Relaxed surfaces of MnVO4 (I41md)

Miller indices refer to the conventional cell with roughly a = 6.3 Å, c = 5.8 Å. A slab's termination, or an adsorbate's site, needn't be the most stable one. Unless it was free, the lattice is the bulk crystal's, which may come from another functional.

A (100) slab with OH added as an adsorbate (1 H, 6 Mn, 25 O and 6 V atoms, net moment 23 μB), relaxed in r2SCAN+U with the first 12 atoms held:
38
Lattice="5.845 0 0 0 6.2701 0 0 0 23.3233" pbc="T T F"
O 4.32 0.001 6.001
O 1.493 0.002 6.065
V 2.937 0.002 6.961
O 2.935 1.938 7.054
O 5.786 1.932 7.081
O 2.936 4.33 7.054
O 5.787 4.34 7.08
Mn 1.441 3.135 7.157
Mn 5.812 0.001 7.273
V 4.368 3.137 7.451
O 4.329 0.002 8.458
O 1.382 6.268 8.521
O 4.462 3.143 9.133
O 1.397 3.135 9.263
V 1.439 0.017 10.389
Mn 4.324 0.008 10.413
O 2.872 1.228 10.415
O 5.737 1.27 10.42
Mn 2.898 3.155 10.446
O 5.756 5 10.424
O 2.88 5.068 10.438
V 0.149 3.148 10.476
O 4.34 3.145 11.659
O 1.198 3.128 11.802
O 1.318 0.021 12.324
O 4.264 0.002 12.348
V 4.253 3.129 13.382
Mn 5.711 0.018 13.544
O 5.667 1.931 13.75
O 2.827 1.951 13.699
O 2.785 4.345 13.677
O 5.661 4.35 13.742
Mn 1.315 3.148 13.835
V 2.796 6.267 13.831
O 4.195 0.001 14.776
O 1.391 6.262 14.778
O 1.357 3.181 15.618
H 1.239 4.098 15.906

A (100) slab with OH added as an adsorbate (1 H, 6 Mn, 25 O and 6 V atoms, net moment 23 μB), relaxed in r2SCAN+U with the first 12 atoms held:
38
Lattice="5.845 0 0 0 6.2701 0 0 0 23.3233" pbc="T T F"
O 4.32 0.001 6.001
O 1.493 0.002 6.065
V 2.937 0.002 6.961
O 2.935 1.938 7.054
O 5.786 1.932 7.081
O 2.936 4.33 7.054
O 5.787 4.34 7.08
Mn 1.441 3.135 7.157
Mn 5.812 0.001 7.273
V 4.368 3.137 7.451
O 4.329 0.002 8.458
O 1.382 6.268 8.521
O 1.497 3.135 9.228
O 4.352 3.143 9.163
V 1.482 0.003 10.401
Mn 4.374 0 10.405
O 2.916 1.22 10.406
O 5.765 1.27 10.406
V 0.12 3.133 10.432
Mn 2.883 3.145 10.436
O 5.793 5.002 10.403
O 2.923 5.058 10.409
O 4.368 3.156 11.64
O 1.492 3.137 11.667
O 1.4 0.021 12.282
O 4.347 0.002 12.335
V 4.382 3.145 13.351
Mn 5.828 0.031 13.515
O 5.81 1.946 13.646
O 5.8 4.366 13.641
O 2.963 1.954 13.666
Mn 1.462 3.163 13.74
O 2.926 4.365 13.674
V 2.94 0.017 13.822
O 1.505 0.01 14.734
O 4.327 0.022 14.776
O 1.43 3.176 15.53
H 1.424 4.093 15.844

A (100) slab with OH added as an adsorbate (1 H, 6 Mn, 25 O and 6 V atoms, net moment 23 μB), relaxed in r2SCAN+U with the first 12 atoms held:
38
Lattice="5.845 0 0 0 6.2701 0 0 0 23.3233" pbc="T T F"
O 4.32 0.001 6.001
O 1.493 0.002 6.065
V 2.937 0.002 6.961
O 2.935 1.938 7.054
O 5.786 1.932 7.081
O 2.936 4.33 7.054
O 5.787 4.34 7.08
Mn 1.441 3.135 7.157
Mn 5.812 0.001 7.273
V 4.368 3.137 7.451
O 4.329 0.002 8.458
O 1.382 6.268 8.521
O 1.498 3.139 9.226
O 4.353 3.138 9.162
V 1.48 0.003 10.4
Mn 4.372 0.002 10.405
O 2.917 1.218 10.406
O 5.78 1.272 10.398
V 0.123 3.136 10.431
Mn 2.883 3.136 10.435
O 5.777 5.002 10.406
O 2.916 5.057 10.412
O 4.37 3.132 11.64
O 1.49 3.133 11.667
O 1.396 0.012 12.279
O 4.348 0.011 12.335
V 4.381 3.137 13.35
Mn 5.831 0.012 13.513
O 5.804 1.931 13.648
O 5.808 4.352 13.642
O 2.94 1.934 13.68
Mn 1.462 3.151 13.736
O 2.945 4.348 13.655
V 2.945 0.015 13.824
O 1.504 6.255 14.73
O 4.333 6.267 14.775
O 1.447 3.175 15.527
H 1.338 4.091 15.823

A (100) slab with O added as an adsorbate (6 Mn, 25 O and 6 V atoms, net moment 22 μB), relaxed in r2SCAN+U with the first 12 atoms held:
37
Lattice="5.845 0 0 0 6.2701 0 0 0 23.3233" pbc="T T F"
O 4.32 0.001 6.001
O 1.493 0.002 6.065
V 2.937 0.002 6.961
O 2.935 1.938 7.054
O 5.786 1.932 7.081
O 2.936 4.33 7.054
O 5.787 4.34 7.08
Mn 1.441 3.135 7.157
Mn 5.812 0.001 7.273
V 4.368 3.137 7.451
O 4.329 0.002 8.458
O 1.382 6.268 8.521
O 1.498 3.137 9.225
O 4.353 3.135 9.161
V 1.48 0 10.401
Mn 4.372 0 10.405
O 2.917 1.216 10.41
O 5.78 1.271 10.403
V 0.124 3.135 10.43
Mn 2.882 3.135 10.435
O 5.777 5 10.403
O 2.916 5.056 10.408
O 4.369 3.136 11.641
O 1.491 3.137 11.666
O 1.397 0 12.279
O 4.347 0 12.336
V 4.382 3.135 13.348
Mn 5.832 6.269 13.516
O 5.807 1.925 13.642
O 5.81 4.346 13.642
O 2.939 1.93 13.666
O 2.941 4.338 13.674
V 2.943 0.001 13.825
Mn 1.463 3.135 13.754
O 1.503 0.002 14.726
O 4.331 0.001 14.773
O 1.431 3.132 15.472

A (100) slab with O2H added as an adsorbate (1 H, 6 Mn, 26 O and 6 V atoms, net moment 23 μB), relaxed in r2SCAN+U with the first 12 atoms held:
39
Lattice="5.845 0 0 0 6.2701 0 0 0 23.3233" pbc="T T F"
O 4.32 0.001 6.001
O 1.493 0.002 6.065
V 2.937 0.002 6.961
O 2.935 1.938 7.054
O 5.786 1.932 7.081
O 2.936 4.33 7.054
O 5.787 4.34 7.08
Mn 1.441 3.135 7.157
Mn 5.812 0.001 7.273
V 4.368 3.137 7.451
O 4.329 0.002 8.458
O 1.382 6.268 8.521
O 1.489 3.125 9.222
O 4.371 3.13 9.159
O 2.906 1.206 10.417
O 5.758 1.261 10.435
V 0.127 3.124 10.435
Mn 2.885 3.136 10.424
O 5.782 4.989 10.408
O 2.916 5.053 10.394
V 1.472 6.266 10.409
Mn 4.356 6.255 10.397
O 1.491 3.143 11.654
O 4.365 3.154 11.671
O 1.401 6.229 12.298
O 4.306 6.229 12.361
V 4.38 3.085 13.377
Mn 5.816 6.235 13.528
O 2.994 1.941 13.736
O 5.757 1.91 13.691
Mn 1.434 3.102 13.751
O 2.958 4.347 13.8
O 5.756 4.283 13.794
V 2.982 6.185 13.832
O 4.327 0.024 14.821
O 1.496 0.057 14.767
H 1.273 1.095 15.832
O 1.42 2.987 15.93
O 1.17 1.852 16.536

A (100) slab with O2H added as an adsorbate (1 H, 6 Mn, 26 O and 6 V atoms, net moment 23 μB), relaxed in r2SCAN+U with the first 12 atoms held:
39
Lattice="5.845 0 0 0 6.2701 0 0 0 23.3233" pbc="T T F"
O 4.32 0.001 6.001
O 1.493 0.002 6.065
V 2.937 0.002 6.961
O 2.935 1.938 7.054
O 5.786 1.932 7.081
O 2.936 4.33 7.054
O 5.787 4.34 7.08
Mn 1.441 3.135 7.157
Mn 5.812 0.001 7.273
V 4.368 3.137 7.451
O 4.329 0.002 8.458
O 1.382 6.268 8.521
O 1.497 3.134 9.223
O 4.355 3.143 9.162
O 2.913 1.215 10.409
O 5.763 1.268 10.406
V 0.12 3.128 10.428
Mn 2.884 3.141 10.432
O 5.792 4.999 10.405
O 2.92 5.056 10.415
V 1.48 6.269 10.403
Mn 4.372 6.267 10.408
O 4.371 3.143 11.647
O 1.488 3.128 11.656
O 1.389 0.016 12.293
O 4.346 -0.001 12.341
V 4.375 3.133 13.358
Mn 5.817 0.01 13.528
O 2.959 1.94 13.681
O 5.798 1.933 13.693
Mn 1.457 3.139 13.725
O 5.786 4.347 13.659
O 2.913 4.351 13.666
V 2.929 6.268 13.828
O 1.504 6.266 14.749
O 4.314 6.262 14.789
O 1.402 3.113 15.609
O 2.591 3.448 16.236
H 2.484 4.403 16.402

A (100) slab with O2H added as an adsorbate (1 H, 6 Mn, 26 O and 6 V atoms, net moment 23 μB), relaxed in r2SCAN+U with the first 12 atoms held:
39
Lattice="5.845 0 0 0 6.2701 0 0 0 23.3233" pbc="T T F"
O 4.32 0.001 6.001
O 1.493 0.002 6.065
V 2.937 0.002 6.961
O 2.935 1.938 7.054
O 5.786 1.932 7.081
O 2.936 4.33 7.054
O 5.787 4.34 7.08
Mn 1.441 3.135 7.157
Mn 5.812 0.001 7.273
V 4.368 3.137 7.451
O 4.329 0.002 8.458
O 1.382 6.268 8.521
O 1.494 3.143 9.221
O 4.357 3.142 9.16
V 1.476 0.005 10.402
Mn 4.368 0.005 10.405
O 2.914 1.218 10.402
O 5.778 1.273 10.398
V 0.123 3.138 10.429
Mn 2.883 3.138 10.429
O 5.774 5.005 10.415
O 2.913 5.061 10.418
O 4.368 3.125 11.648
O 1.489 3.132 11.653
O 1.392 0.029 12.291
O 4.341 0.029 12.343
V 4.377 3.156 13.357
Mn 5.822 0.015 13.522
O 5.79 4.364 13.633
O 2.942 1.941 13.718
O 5.793 1.945 13.707
Mn 1.452 3.149 13.738
O 2.938 4.348 13.676
V 2.941 0.031 13.83
O 1.503 6.248 14.75
O 4.321 6.263 14.788
O 1.309 3.128 15.634
O 2.259 3.846 16.323
H 1.919 4.761 16.275

A (100) slab with O2H added as an adsorbate (1 H, 6 Mn, 26 O and 6 V atoms, net moment 23 μB), relaxed in r2SCAN+U with the first 12 atoms held:
39
Lattice="5.845 0 0 0 6.2701 0 0 0 23.3233" pbc="T T F"
O 4.32 0.001 6.001
O 1.493 0.002 6.065
V 2.937 0.002 6.961
O 2.935 1.938 7.054
O 5.786 1.932 7.081
O 2.936 4.33 7.054
O 5.787 4.34 7.08
Mn 1.441 3.135 7.157
Mn 5.812 0.001 7.273
V 4.368 3.137 7.451
O 4.329 0.002 8.458
O 1.382 6.268 8.521
O 1.493 3.126 9.222
O 4.357 3.126 9.161
O 2.915 1.209 10.419
O 5.778 1.264 10.418
V 0.121 3.13 10.43
Mn 2.883 3.13 10.429
O 5.776 4.995 10.397
O 2.913 5.051 10.398
V 1.478 6.264 10.4
Mn 4.369 6.262 10.407
O 4.364 3.146 11.648
O 1.49 3.141 11.655
O 1.398 6.237 12.289
O 4.34 6.236 12.34
V 4.373 3.123 13.359
Mn 5.821 6.248 13.51
O 5.799 1.905 13.632
O 2.941 1.91 13.662
Mn 1.446 3.115 13.725
O 2.936 4.32 13.734
O 5.796 4.327 13.678
V 2.931 6.256 13.841
O 1.49 0.016 14.745
O 4.329 0.005 14.786
O 1.479 3.077 15.613
O 0.277 2.749 16.211
H 0.322 1.777 16.266

A (100) slab with OH added as an adsorbate (1 H, 6 Mn, 25 O and 6 V atoms, net moment 23 μB), relaxed in r2SCAN+U with the first 12 atoms held:
38
Lattice="5.845 0 0 0 6.2701 0 0 0 23.3233" pbc="T T F"
O 4.32 0.001 6.001
O 1.493 0.002 6.065
V 2.937 0.002 6.961
O 2.935 1.938 7.054
O 5.786 1.932 7.081
O 2.936 4.33 7.054
O 5.787 4.34 7.08
Mn 1.441 3.135 7.157
Mn 5.812 0.001 7.273
V 4.368 3.137 7.451
O 4.329 0.002 8.458
O 1.382 6.268 8.521
O 1.411 3.125 9.238
O 4.362 3.149 9.164
O 2.908 1.221 10.388
O 5.769 1.252 10.401
Mn 2.869 3.138 10.393
O 2.911 5.043 10.42
O 5.812 5.019 10.407
V 1.472 6.251 10.383
Mn 4.374 6.267 10.415
V 0 3.109 10.601
O 1.428 3.112 11.61
O 4.428 3.137 11.609
O 1.41 0.037 12.291
O 4.36 0.011 12.331
Mn 5.834 0.005 13.519
Mn 1.472 3.123 13.624
O 2.914 4.361 13.61
O 2.957 1.929 13.715
O 5.838 1.915 13.722
O 5.839 4.346 13.691
V 2.93 6.234 13.809
V 4.393 3.131 13.982
O 1.506 6.257 14.742
O 4.328 6.232 14.779
O 4.333 3.291 15.729
H 4.565 4.178 16.049

A (100) slab with OH added as an adsorbate (1 H, 6 Mn, 25 O and 6 V atoms, net moment 23 μB), relaxed in r2SCAN+U with the first 12 atoms held:
38
Lattice="5.845 0 0 0 6.2701 0 0 0 23.3233" pbc="T T F"
O 4.32 0.001 6.001
O 1.493 0.002 6.065
V 2.937 0.002 6.961
O 2.935 1.938 7.054
O 5.786 1.932 7.081
O 2.936 4.33 7.054
O 5.787 4.34 7.08
Mn 1.441 3.135 7.157
Mn 5.812 0.001 7.273
V 4.368 3.137 7.451
O 4.329 0.002 8.458
O 1.382 6.268 8.521
O 1.415 3.142 9.231
O 4.358 3.141 9.162
V 1.471 0.003 10.379
Mn 4.375 0.003 10.411
O 2.914 1.229 10.398
O 5.786 1.257 10.391
Mn 2.871 3.137 10.388
O 2.91 5.048 10.407
O 5.787 5.021 10.405
V 5.843 3.135 10.595
O 1.427 3.127 11.601
O 4.428 3.136 11.612
O 1.399 0.024 12.279
O 4.359 0.019 12.325
Mn 5.829 0.008 13.507
Mn 1.464 3.137 13.611
O 2.917 4.36 13.614
O 2.934 1.924 13.682
O 5.828 1.923 13.709
O 5.84 4.36 13.673
V 2.929 0.002 13.804
V 4.387 3.152 13.949
O 1.506 6.262 14.73
O 4.325 6.24 14.773
O 4.343 3.296 15.699
H 4.441 4.197 16.041

A (100) slab with O added as an adsorbate (6 Mn, 25 O and 6 V atoms, net moment 22 μB), relaxed in r2SCAN+U with the first 12 atoms held:
37
Lattice="5.845 0 0 0 6.2701 0 0 0 23.3233" pbc="T T F"
O 4.32 0.001 6.001
O 1.493 0.002 6.065
V 2.937 0.002 6.961
O 2.935 1.938 7.054
O 5.786 1.932 7.081
O 2.936 4.33 7.054
O 5.787 4.34 7.08
Mn 1.441 3.135 7.157
Mn 5.812 0.001 7.273
V 4.368 3.137 7.451
O 4.329 0.002 8.458
O 1.382 6.268 8.521
O 1.407 3.132 9.234
O 4.355 3.136 9.157
O 2.909 1.22 10.406
O 5.792 1.245 10.408
Mn 2.863 3.129 10.381
O 2.907 5.041 10.406
O 5.793 5.019 10.409
V 1.467 6.266 10.367
Mn 4.375 6.265 10.421
V 0.001 3.126 10.614
O 1.434 3.126 11.617
O 4.42 3.131 11.56
O 1.412 0.003 12.309
O 4.359 6.269 12.337
Mn 5.835 0 13.526
Mn 1.461 3.134 13.645
O 2.949 1.936 13.709
O 5.809 1.912 13.719
O 2.948 4.333 13.701
O 5.81 4.356 13.71
V 2.926 0.002 13.819
V 4.381 3.139 14.12
O 1.5 6.268 14.741
O 4.323 6.269 14.767
O 4.369 3.143 15.682

A (100) slab with O2H added as an adsorbate (1 H, 6 Mn, 26 O and 6 V atoms, net moment 23 μB), relaxed in r2SCAN+U with the first 12 atoms held:
39
Lattice="5.845 0 0 0 6.2701 0 0 0 23.3233" pbc="T T F"
O 4.32 0.001 6.001
O 1.493 0.002 6.065
V 2.937 0.002 6.961
O 2.935 1.938 7.054
O 5.786 1.932 7.081
O 2.936 4.33 7.054
O 5.787 4.34 7.08
Mn 1.441 3.135 7.157
Mn 5.812 0.001 7.273
V 4.368 3.137 7.451
O 4.329 0.002 8.458
O 1.382 6.268 8.521
O 1.476 3.138 9.243
O 4.369 3.15 9.163
Mn 4.36 0.001 10.406
O 2.907 1.216 10.392
O 5.763 1.259 10.419
O 5.794 5.018 10.428
O 2.914 5.061 10.414
V 1.47 6.269 10.352
V 0.088 3.128 10.473
Mn 2.903 3.142 10.453
O 1.493 3.124 11.641
O 4.356 3.133 11.722
O 1.439 0.044 12.305
O 4.306 0.025 12.331
Mn 5.831 0.002 13.459
O 5.787 4.409 13.472
O 5.781 1.922 13.6
V 4.349 3.098 13.584
Mn 1.404 3.171 13.645
O 2.895 4.344 13.713
O 2.922 1.965 13.76
V 2.913 6.247 13.797
O 1.462 6.264 14.721
O 4.314 6.259 14.742
O 4.659 3.295 15.433
O 0.167 3.347 15.837
H 0.242 4.266 16.146

A (100) slab with O2H added as an adsorbate (1 H, 6 Mn, 26 O and 6 V atoms, net moment 25 μB), relaxed in r2SCAN+U with the first 12 atoms held:
39
Lattice="5.845 0 0 0 6.2701 0 0 0 23.3233" pbc="T T F"
O 4.32 0.001 6.001
O 1.493 0.002 6.065
V 2.937 0.002 6.961
O 2.935 1.938 7.054
O 5.786 1.932 7.081
O 2.936 4.33 7.054
O 5.787 4.34 7.08
Mn 1.441 3.135 7.157
Mn 5.812 0.001 7.273
V 4.368 3.137 7.451
O 4.329 0.002 8.458
O 1.382 6.268 8.521
O 1.479 3.133 9.224
O 4.366 3.133 9.159
O 2.904 1.209 10.417
O 5.781 1.26 10.428
V 0.101 3.132 10.441
Mn 2.888 3.133 10.435
O 5.777 5.008 10.423
O 2.905 5.059 10.413
V 1.471 6.269 10.363
Mn 4.363 6.267 10.424
O 1.477 3.141 11.626
O 4.345 3.133 11.706
O 1.409 6.261 12.344
O 4.323 6.262 12.331
V 4.339 3.133 13.467
Mn 5.763 6.266 13.516
Mn 1.406 3.136 13.646
O 2.861 1.92 13.731
O 5.781 1.914 13.696
O 5.774 4.356 13.709
O 2.873 4.358 13.75
V 2.795 6.256 13.824
O 1.432 0.01 14.796
O 4.279 0.047 14.769
H 4.397 1.251 15.713
O 4.363 3.158 15.685
O 4.411 2.043 16.376

A (100) slab (6 Mn, 24 O and 6 V atoms, net moment 24 μB), relaxed in r2SCAN+U with the first 12 atoms held:
36
Lattice="5.845 0 0 0 6.2701 0 0 0 23.3233" pbc="T T F"
O 4.32 0.001 6.001
O 1.493 0.002 6.065
V 2.937 0.002 6.961
O 2.935 1.938 7.054
O 5.786 1.932 7.081
O 2.936 4.33 7.054
O 5.787 4.34 7.08
Mn 1.441 3.135 7.157
Mn 5.812 0.001 7.273
V 4.368 3.137 7.451
O 4.329 0.002 8.458
O 1.382 6.268 8.521
O 1.491 3.136 9.208
O 4.365 3.135 9.159
V 1.472 0.001 10.413
Mn 4.362 0 10.413
O 2.91 1.212 10.414
O 5.773 1.27 10.414
V 0.119 3.134 10.414
Mn 2.886 3.135 10.414
O 5.77 5 10.414
O 2.91 5.059 10.414
O 1.49 3.136 11.619
O 4.365 3.135 11.669
O 1.381 0 12.307
O 4.329 0.001 12.369
V 4.367 3.136 13.377
Mn 5.81 0 13.554
O 5.784 1.932 13.748
Mn 1.439 3.135 13.67
O 5.786 4.34 13.746
O 2.934 1.938 13.772
O 2.934 4.33 13.773
V 2.935 0.001 13.866
O 1.492 0.001 14.764
O 4.319 6.269 14.825
